Relaxed crystal structures

Cs3CuTeS9 (Cmce), relaxed in r2SCAN+rVV10:
{"group": "Cmce", "cell": {"a": 20.989, "b": 13.072, "c": 11.913}, "sites": [["Cs", "8f", 0, 0.0415, 0.1684], ["Cs", "16g", 0.1546, 0.203, 0.6777], ["Cu", "8d", 0.4311, 0, 0], ["Te", "8f", 0, 0.2342, 0.4208], ["S", "8f", 0, 0.1222, 0.5843], ["S", "16g", 0.0872, 0.1588, 0.9529], ["S", "16g", 0.1261, 0.0627, 0.3538], ["S", "16g", 0.2093, 0.1328, 0.4025], ["S", "16g", 0.2197, 0.0241, 0.0838]]}

CsCuS2 (Cmcm), relaxed in r2SCAN+rVV10:
{"group": "Cmcm", "cell": {"a": 7.177, "b": 11.968, "c": 5.8}, "sites": [["Cs", "4c", 0, 0.3296, 0.25], ["Cu", "4a", 0, 0, 0], ["S", "8g", 0.2093, 0.0589, 0.25]]}

CsCuS2 (Cmcm), relaxed in r2SCANh:
{"group": "Cmcm", "cell": {"a": 7.421, "b": 11.917, "c": 5.971}, "sites": [["Cs", "4c", 0, 0.3288, 0.25], ["Cu", "4a", 0, 0, 0], ["S", "8g", 0.2003, 0.053, 0.25]]}

Cs2TeS3 (P21/c), relaxed in r2SCAN+rVV10:
{"group": "P2_1/c", "cell": {"a": 6.733, "b": 14.778, "c": 8.943, "beta": 79.6}, "sites": [["Cs", "4e", 0.2404, 0.4097, 0.6161], ["Cs", "4e", 0.2471, 0.7569, 1.0657], ["Te", "4e", 0.2438, 0.4341, 0.1254], ["S", "4e", 0.2775, 0.5564, 0.2915], ["S", "4e", 0.8954, 0.4125, 0.148], ["S", "4e", 0.3331, 0.3053, 0.2559]]}
